Relaxed structures from a DFT study of Zr at the coincidence interface of Mo(110) with O-terminated α-quartz SiO2(0001)

They can include metastable forms and reference structures, such as a clean host or a free molecule. Learned potentials proposed many of the starting structures, and made any amorphous part.

A slab (Mo100O72Si30Zr, net moment 3.5 μB), relaxed in r2SCAN with the first 35 atoms held:
203
Lattice="-5.4572 7.7176 0 -11.8239 -5.1451 0 0 0 35.64" pbc="T T F"
Si -12.531 -2.792 15.338
Si -7.523 -2.19 15.453
Si -14.877 1.474 15.468
Si -10.098 1.715 15.466
Si -5.642 1.717 15.479
Si -8.305 5.784 15.452
O -11.284 -2.181 16.149
O -13.486 1.748 16.289
O -7.02 1.66 16.337
O -9.639 5.588 16.342
O -8.462 -3.113 16.423
O -1.855 1.932 16.425
O -6.837 -1.115 16.478
O -10.925 0.724 16.47
O -9.459 2.805 16.505
O -16.039 1.476 16.639
O -4.506 1.902 16.625
O -7.241 6.363 16.605
Mo -7.851 2.904 17.947
Mo -13.236 3.101 17.922
Mo -7.103 0.399 17.982
Mo -1.542 0.508 18.017
Mo -12.432 0.595 17.952
Mo -11.426 -2.147 18.101
Mo -5.852 -2.061 18.081
Mo -5.995 5.548 18.121
Mo -8.857 -2.112 18.238
Mo -9.684 0.322 18.194
Mo -16.141 3.01 18.227
Mo -5.123 3.145 18.238
Mo -2.332 3.076 18.17
Mo -10.656 3.222 18.189
Mo -8.697 5.745 18.187
Mo -15.092 0.411 18.263
Mo -4.177 0.569 18.258
O -3.882 0.287 6.49
O -6.859 4.261 6.543
O -13.822 -0.551 6.609
O -9.391 -0.782 6.69
O -11.233 -4.003 6.814
O -12.016 2.924 6.922
O -3.331 3.764 7.002
O -8.003 1.275 7.316
O -9.922 -3.287 7.416
O -9.957 5.661 7.538
O -5.909 -2.202 7.773
Si -3.973 -0.498 7.882
Si -8.971 0.089 7.991
O -8.26 2.532 7.99
Si -6.903 3.516 7.963
Si -13.981 -1.16 8.093
Si -11.823 3.934 8.133
Si -10.668 -4.453 8.261
O -5.564 2.692 8.345
O -15.461 1.844 8.548
O -13.082 -2.359 8.65
O -2.562 -0.824 8.641
O -10.206 0.74 8.814
O -4.87 0.252 9.014
O -13.184 4.335 8.968
O -8.113 -0.748 9.074
O -10.796 3.301 9.225
O -7.203 4.451 9.262
O -14.233 -0.262 9.404
O -11.473 -4.1 9.623
Si -5.306 1.691 9.576
Si -7.911 5.781 9.808
Si -7.825 -2.08 9.921
Si -15.125 0.99 9.876
Si -10.449 1.889 9.911
Si -12.438 -2.868 10.034
O -9.355 5.406 10.409
O -6.638 1.544 10.456
O -4.189 2.334 10.562
O -4.631 5.591 10.606
O -6.485 -1.938 10.799
O -11.575 -1.733 10.807
O -11.695 1.451 10.848
O -14.292 1.87 10.944
O -9.182 2.037 10.903
O -9.025 -2.301 10.971
O -1.72 1.794 11.103
O -7.072 6.388 11.055
Si -5.056 -2.097 11.48
Si -7.753 1.778 11.565
Si -3.104 2.328 11.738
Si -5.654 6.102 11.741
Si -10.323 -1.904 11.811
Si -12.938 1.744 11.807
O -4.792 -0.742 12.314
O -16.898 2.283 12.415
O -2.978 3.819 12.37
O -7.729 0.447 12.496
O -7.443 3.04 12.532
O -10.474 4.388 12.546
O -12.764 3.136 12.631
O -10.127 -0.535 12.662
O -10.542 -3.061 12.904
O -13.062 0.55 12.896
O -3.478 1.389 12.995
O -5.821 5.045 12.952
Si -13.953 -0.615 13.542
Si -8.8 -0.183 13.512
Si -4.159 0.045 13.539
Si -11.521 3.65 13.52
Si -10.945 -4.451 13.56
Si -6.674 3.887 13.647
O -8.306 -1.534 14.227
O -13.037 -1.719 14.264
O -3.034 -0.808 14.324
O -10.914 2.357 14.259
O -15.162 2.643 14.403
O -5.639 2.991 14.503
O -12.146 -4.182 14.612
O -5.335 0.403 14.608
O -14.885 0.048 14.709
O -8.981 0.843 14.734
O -7.734 4.464 14.744
O -11.862 4.626 14.753
Mo -11.515 1.795 20.225
Mo -8.723 1.765 20.245
Mo -12.399 -3.367 20.339
Mo -9.657 -3.391 20.312
Mo -13.25 -0.811 20.316
Mo -10.594 -0.781 20.329
Mo -7.819 -0.831 20.331
Mo -5.131 -0.787 20.291
Mo -14.176 1.762 20.28
Mo -6.049 1.794 20.289
Mo -3.265 1.769 20.311
Mo -9.641 4.334 20.301
Mo -12.405 4.38 20.336
Mo -6.946 4.356 20.297
Mo -4.181 4.353 20.349
Mo -5.144 6.933 20.295
Mo -2.356 -0.797 20.371
Mo -8.76 -2.069 22.545
Mo -6.012 -2.098 22.53
Mo -15.112 0.49 22.546
Mo -12.375 0.496 22.544
Mo -9.671 0.498 22.515
Mo -6.929 0.482 22.54
Mo -5.109 3.046 22.55
Mo -13.289 3.058 22.531
Mo -10.552 3.057 22.521
Mo -7.84 3.054 22.535
Mo -8.755 5.64 22.546
Mo -11.473 -2.099 22.568
Mo -4.206 0.488 22.56
Mo -1.473 0.487 22.556
Mo -16.018 3.054 22.553
Mo -2.374 3.067 22.567
Mo -6.015 5.618 22.563
Mo -12.378 -3.372 24.793
Mo -9.656 -3.378 24.78
Mo -13.301 -0.803 24.779
Mo -10.568 -0.802 24.787
Mo -7.837 -0.795 24.754
Mo -5.099 -0.791 24.783
Mo -2.369 -0.797 24.788
Mo -14.207 1.774 24.774
Mo -11.478 1.766 24.76
Mo -8.748 1.774 24.752
Mo -6.016 1.781 24.765
Mo -3.288 1.773 24.783
Mo -9.659 4.345 24.758
Mo -6.922 4.347 24.765
Mo -4.199 4.342 24.785
Mo -12.381 4.352 24.751
Mo -5.104 6.923 24.779
Mo -11.486 -2.085 27.044
Mo -8.746 -2.095 27.005
Mo -6.025 -2.082 26.998
Mo -15.118 0.495 26.985
Mo -12.386 0.506 27.001
Mo -9.663 0.476 27.013
Mo -6.927 0.49 27.001
Mo -4.193 0.484 27.005
Mo -1.483 0.494 27.036
Mo -7.836 3.05 26.994
Mo -5.082 3.046 27.04
Mo -16.045 3.077 27.031
Mo -13.297 3.06 26.992
Mo -10.567 3.072 27.003
Mo -2.349 3.069 27.015
Mo -8.737 5.62 27.013
Mo -6.005 5.624 26.998
Mo -9.585 -3.346 29.1
Mo -2.391 -0.937 29.096
Mo -10.523 -0.758 29.094
Mo -7.814 -0.79 29.127
Mo -5.129 -0.784 29.125
Mo -13.331 -0.652 29.102
Mo -14.176 1.795 29.134
Mo -11.482 1.824 29.124
Mo -8.739 1.775 29.127
Mo -6.069 1.768 29.15
Mo -9.658 4.32 29.127
Mo -6.943 4.304 29.142
Mo -12.406 4.368 29.135
Mo -4.223 4.408 29.144
Mo -5.091 6.837 29.102
Zr -3.167 1.757 29.42

A slab (Mo100O72Si30Zr, net moment 3.5 μB), relaxed in r2SCAN with the first 35 atoms held:
203
Lattice="-5.4572 7.7176 0 -11.8239 -5.1451 0 0 0 35.64" pbc="T T F"
Si -12.531 -2.792 15.338
Si -7.523 -2.19 15.453
Si -14.877 1.474 15.468
Si -10.098 1.715 15.466
Si -5.642 1.717 15.479
Si -8.305 5.784 15.452
O -11.284 -2.181 16.149
O -13.486 1.748 16.289
O -7.02 1.66 16.337
O -9.639 5.588 16.342
O -8.462 -3.113 16.423
O -1.855 1.932 16.425
O -6.837 -1.115 16.478
O -10.925 0.724 16.47
O -9.459 2.805 16.505
O -16.039 1.476 16.639
O -4.506 1.902 16.625
O -7.241 6.363 16.605
Mo -7.851 2.904 17.947
Mo -13.236 3.101 17.922
Mo -7.103 0.399 17.982
Mo -1.542 0.508 18.017
Mo -12.432 0.595 17.952
Mo -11.426 -2.147 18.101
Mo -5.852 -2.061 18.081
Mo -5.995 5.548 18.121
Mo -8.857 -2.112 18.238
Mo -9.684 0.322 18.194
Mo -16.141 3.01 18.227
Mo -5.123 3.145 18.238
Mo -2.332 3.076 18.17
Mo -10.656 3.222 18.189
Mo -8.697 5.745 18.187
Mo -15.092 0.411 18.263
Mo -4.177 0.569 18.258
O -3.888 0.282 6.489
O -6.858 4.26 6.543
O -13.824 -0.554 6.608
O -9.391 -0.781 6.69
O -11.232 -4.001 6.814
O -12.021 2.916 6.926
O -3.333 3.763 7.004
O -8.002 1.274 7.316
O -9.921 -3.286 7.417
O -9.957 5.657 7.545
O -5.911 -2.207 7.766
Si -3.976 -0.5 7.883
Si -8.97 0.088 7.99
O -8.26 2.532 7.99
Si -6.902 3.516 7.963
Si -13.982 -1.16 8.093
Si -11.825 3.931 8.134
Si -10.668 -4.451 8.262
O -5.564 2.691 8.345
O -15.461 1.845 8.548
O -2.563 -0.824 8.641
O -13.082 -2.359 8.65
O -10.204 0.739 8.815
O -4.872 0.251 9.014
O -13.184 4.333 8.97
O -8.111 -0.75 9.072
O -10.796 3.3 9.225
O -7.202 4.451 9.261
O -14.232 -0.261 9.403
O -11.473 -4.1 9.623
Si -5.307 1.69 9.577
Si -7.91 5.781 9.808
Si -7.825 -2.08 9.921
Si -15.124 0.991 9.875
Si -10.449 1.889 9.912
Si -12.439 -2.867 10.035
O -9.354 5.405 10.41
O -6.641 1.544 10.455
O -4.191 2.333 10.563
O -4.631 5.591 10.605
O -6.485 -1.938 10.799
O -11.575 -1.733 10.807
O -11.696 1.45 10.846
O -14.292 1.87 10.944
O -9.184 2.037 10.906
O -9.026 -2.3 10.97
O -1.721 1.794 11.103
O -7.071 6.388 11.054
Si -5.055 -2.097 11.481
Si -7.754 1.779 11.565
Si -3.104 2.328 11.738
Si -5.653 6.102 11.74
Si -10.323 -1.903 11.811
Si -12.938 1.744 11.807
O -4.791 -0.74 12.314
O -16.898 2.284 12.415
O -2.979 3.819 12.37
O -7.729 0.448 12.497
O -7.442 3.041 12.531
O -10.474 4.39 12.548
O -12.763 3.137 12.63
O -10.127 -0.534 12.662
O -10.542 -3.06 12.905
O -13.062 0.55 12.896
O -3.478 1.389 12.996
O -5.821 5.046 12.953
Si -13.953 -0.615 13.541
Si -8.799 -0.183 13.512
Si -4.158 0.046 13.539
Si -11.521 3.65 13.52
Si -10.945 -4.451 13.559
Si -6.673 3.887 13.647
O -8.305 -1.534 14.227
O -13.037 -1.719 14.263
O -3.034 -0.809 14.324
O -10.913 2.356 14.258
O -15.162 2.643 14.402
O -5.639 2.991 14.503
O -12.146 -4.182 14.612
O -5.335 0.403 14.608
O -14.885 0.048 14.709
O -8.981 0.843 14.735
O -7.734 4.464 14.744
O -11.863 4.625 14.754
Mo -11.514 1.795 20.227
Mo -8.725 1.765 20.247
Mo -12.398 -3.366 20.338
Mo -9.655 -3.393 20.31
Mo -13.249 -0.811 20.315
Mo -10.594 -0.781 20.33
Mo -7.819 -0.831 20.334
Mo -5.132 -0.787 20.292
Mo -14.175 1.76 20.282
Mo -6.052 1.795 20.289
Mo -3.267 1.769 20.311
Mo -9.641 4.335 20.304
Mo -12.405 4.379 20.339
Mo -6.948 4.356 20.296
Mo -4.182 4.354 20.347
Mo -5.146 6.933 20.293
Mo -2.356 -0.796 20.369
Mo -6.011 -2.095 22.536
Mo -15.112 0.492 22.54
Mo -9.67 0.498 22.522
Mo -6.935 0.483 22.54
Mo -5.116 3.048 22.549
Mo -16.015 3.055 22.549
Mo -13.285 3.059 22.535
Mo -10.552 3.054 22.528
Mo -7.842 3.054 22.543
Mo -8.755 5.635 22.545
Mo -11.47 -2.103 22.562
Mo -8.76 -2.068 22.551
Mo -12.371 0.492 22.55
Mo -4.208 0.488 22.554
Mo -1.475 0.484 22.551
Mo -2.374 3.069 22.558
Mo -6.015 5.622 22.558
Mo -12.378 -3.365 24.788
Mo -9.653 -3.378 24.777
Mo -13.295 -0.8 24.765
Mo -10.561 -0.798 24.8
Mo -7.837 -0.796 24.761
Mo -5.11 -0.799 24.774
Mo -2.377 -0.796 24.785
Mo -14.205 1.774 24.77
Mo -11.472 1.772 24.767
Mo -8.749 1.772 24.766
Mo -6.022 1.774 24.765
Mo -3.292 1.772 24.774
Mo -12.381 4.341 24.756
Mo -9.659 4.342 24.767
Mo -6.936 4.345 24.77
Mo -4.198 4.342 24.778
Mo -5.11 6.918 24.776
Mo -11.487 -2.088 27.026
Mo -8.738 -2.108 27.007
Mo -6.021 -2.083 26.987
Mo -15.112 0.485 26.975
Mo -12.4 0.49 26.999
Mo -9.667 0.469 27.023
Mo -6.945 0.498 27.035
Mo -4.202 0.493 26.997
Mo -1.471 0.493 27.026
Mo -2.364 3.048 27.023
Mo -16.041 3.071 27.027
Mo -13.293 3.056 26.985
Mo -10.55 3.057 27.043
Mo -7.828 3.056 27.011
Mo -5.108 3.069 26.99
Mo -8.74 5.646 27.022
Mo -6.009 5.635 27.002
Mo -9.598 -3.366 29.09
Mo -7.775 -0.873 29.136
Mo -10.55 -0.772 29.08
Mo -5.134 -0.825 29.147
Mo -2.387 -0.803 29.082
Mo -13.346 -0.726 29.1
Mo -14.183 1.762 29.13
Mo -11.568 1.796 29.135
Mo -5.919 1.772 29.146
Mo -3.345 1.767 29.096
Mo -6.922 4.306 29.129
Mo -9.666 4.425 29.132
Mo -4.207 4.374 29.128
Mo -5.093 6.834 29.092
Mo -12.413 4.352 29.157
Zr -8.746 1.761 29.504

A slab (Mo100O72Si30Zr, net moment 3.5 μB), relaxed in r2SCAN with the first 35 atoms held:
203
Lattice="-5.4572 7.7176 0 -11.8239 -5.1451 0 0 0 35.64" pbc="T T F"
Si -12.531 -2.792 15.338
Si -7.523 -2.19 15.453
Si -14.877 1.474 15.468
Si -10.098 1.715 15.466
Si -5.642 1.717 15.479
Si -8.305 5.784 15.452
O -11.284 -2.181 16.149
O -13.486 1.748 16.289
O -7.02 1.66 16.337
O -9.639 5.588 16.342
O -8.462 -3.113 16.423
O -1.855 1.932 16.425
O -6.837 -1.115 16.478
O -10.925 0.724 16.47
O -9.459 2.805 16.505
O -16.039 1.476 16.639
O -4.506 1.902 16.625
O -7.241 6.363 16.605
Mo -7.851 2.904 17.947
Mo -13.236 3.101 17.922
Mo -7.103 0.399 17.982
Mo -1.542 0.508 18.017
Mo -12.432 0.595 17.952
Mo -11.426 -2.147 18.101
Mo -5.852 -2.061 18.081
Mo -5.995 5.548 18.121
Mo -8.857 -2.112 18.238
Mo -9.684 0.322 18.194
Mo -16.141 3.01 18.227
Mo -5.123 3.145 18.238
Mo -2.332 3.076 18.17
Mo -10.656 3.222 18.189
Mo -8.697 5.745 18.187
Mo -15.092 0.411 18.263
Mo -4.177 0.569 18.258
O -3.887 0.281 6.489
O -6.861 4.26 6.543
O -13.827 -0.553 6.609
O -9.397 -0.782 6.69
O -11.232 -4.003 6.813
O -12.021 2.917 6.926
O -3.335 3.762 7.005
O -8.004 1.273 7.316
O -9.92 -3.288 7.416
O -9.959 5.657 7.543
O -5.912 -2.206 7.77
Si -3.976 -0.501 7.882
Si -8.972 0.087 7.99
O -8.26 2.53 7.991
Si -6.904 3.515 7.963
Si -13.982 -1.16 8.093
Si -11.826 3.93 8.134
Si -10.668 -4.452 8.261
O -5.565 2.691 8.344
O -15.461 1.844 8.549
O -13.082 -2.359 8.649
O -2.564 -0.825 8.641
O -10.205 0.738 8.816
O -4.872 0.251 9.014
O -13.185 4.332 8.971
O -8.113 -0.752 9.071
O -10.796 3.3 9.224
O -7.204 4.45 9.262
O -14.233 -0.262 9.405
O -11.473 -4.099 9.622
Si -5.307 1.69 9.576
Si -7.911 5.78 9.808
Si -7.826 -2.081 9.921
Si -15.125 0.99 9.876
Si -10.45 1.889 9.912
Si -12.439 -2.867 10.034
O -9.356 5.405 10.409
O -6.64 1.543 10.455
O -4.191 2.333 10.562
O -4.632 5.591 10.606
O -6.486 -1.937 10.799
O -11.576 -1.733 10.808
O -11.696 1.451 10.848
O -14.293 1.87 10.944
O -9.184 2.038 10.905
O -9.026 -2.301 10.97
O -1.722 1.793 11.102
O -7.072 6.387 11.055
Si -5.057 -2.097 11.48
Si -7.754 1.778 11.565
Si -3.105 2.328 11.737
Si -5.654 6.102 11.741
Si -10.323 -1.904 11.811
Si -12.939 1.744 11.807
O -4.792 -0.741 12.314
O -16.899 2.285 12.414
O -2.979 3.818 12.37
O -7.729 0.448 12.497
O -7.441 3.04 12.531
O -10.476 4.389 12.546
O -12.765 3.136 12.632
O -10.127 -0.535 12.662
O -10.541 -3.061 12.905
O -13.062 0.55 12.896
O -3.478 1.389 12.995
O -5.821 5.046 12.953
Si -13.954 -0.615 13.542
Si -8.8 -0.183 13.512
Si -4.158 0.045 13.539
Si -11.521 3.65 13.52
Si -10.945 -4.451 13.559
Si -6.674 3.887 13.648
O -8.306 -1.534 14.227
O -13.037 -1.719 14.263
O -3.034 -0.809 14.323
O -10.913 2.357 14.258
O -15.162 2.642 14.402
O -5.639 2.991 14.503
O -12.146 -4.182 14.612
O -5.335 0.403 14.608
O -14.885 0.047 14.709
O -8.981 0.843 14.735
O -7.734 4.464 14.744
O -11.862 4.625 14.754
Mo -11.513 1.795 20.226
Mo -8.727 1.764 20.245
Mo -12.398 -3.368 20.339
Mo -9.657 -3.391 20.313
Mo -13.248 -0.812 20.318
Mo -10.595 -0.782 20.332
Mo -7.82 -0.831 20.333
Mo -5.134 -0.787 20.291
Mo -14.176 1.76 20.284
Mo -6.049 1.794 20.287
Mo -3.266 1.77 20.31
Mo -9.641 4.335 20.3
Mo -12.407 4.377 20.339
Mo -6.948 4.355 20.295
Mo -4.182 4.354 20.349
Mo -5.145 6.932 20.293
Mo -2.356 -0.796 20.369
Mo -6.012 -2.096 22.534
Mo -15.112 0.492 22.543
Mo -9.67 0.495 22.523
Mo -6.939 0.482 22.538
Mo -5.113 3.046 22.546
Mo -13.286 3.058 22.535
Mo -10.553 3.05 22.528
Mo -7.84 3.056 22.528
Mo -8.758 5.635 22.538
Mo -11.469 -2.1 22.575
Mo -8.761 -2.071 22.55
Mo -12.375 0.49 22.552
Mo -4.208 0.488 22.552
Mo -1.475 0.485 22.551
Mo -16.017 3.055 22.557
Mo -2.371 3.067 22.563
Mo -6.015 5.622 22.559
Mo -12.378 -3.364 24.805
Mo -9.646 -3.383 24.785
Mo -13.299 -0.799 24.775
Mo -10.566 -0.807 24.797
Mo -7.842 -0.804 24.765
Mo -5.109 -0.801 24.764
Mo -2.377 -0.791 24.785
Mo -14.202 1.768 24.784
Mo -11.478 1.763 24.765
Mo -8.754 1.763 24.77
Mo -6.025 1.775 24.755
Mo -3.288 1.773 24.779
Mo -12.39 4.34 24.755
Mo -9.657 4.338 24.757
Mo -6.938 4.347 24.757
Mo -4.195 4.343 24.779
Mo -5.109 6.925 24.773
Mo -11.493 -2.105 27.024
Mo -8.764 -2.087 27.042
Mo -6.019 -2.089 26.989
Mo -15.122 0.49 26.973
Mo -12.369 0.47 27.038
Mo -9.66 0.489 27.015
Mo -6.923 0.486 27
Mo -4.21 0.499 27.003
Mo -1.468 0.484 27.034
Mo -13.28 3.042 26.985
Mo -2.371 3.043 27.032
Mo -16.042 3.065 27.032
Mo -10.568 3.074 27.004
Mo -7.831 3.053 27.001
Mo -5.117 3.068 26.985
Mo -8.741 5.643 27.01
Mo -6.013 5.63 26.999
Mo -9.512 -3.461 29.099
Mo -7.753 -0.764 29.133
Mo -5.133 -0.83 29.123
Mo -2.404 -0.815 29.083
Mo -13.457 -0.686 29.111
Mo -8.75 1.769 29.13
Mo -5.994 1.779 29.133
Mo -3.363 1.755 29.095
Mo -11.481 1.861 29.141
Mo -6.936 4.307 29.126
Mo -12.383 4.351 29.145
Mo -9.639 4.363 29.127
Mo -4.251 4.359 29.133
Mo -5.089 6.83 29.096
Mo -14.186 1.759 29.154
Zr -10.559 -0.788 29.435
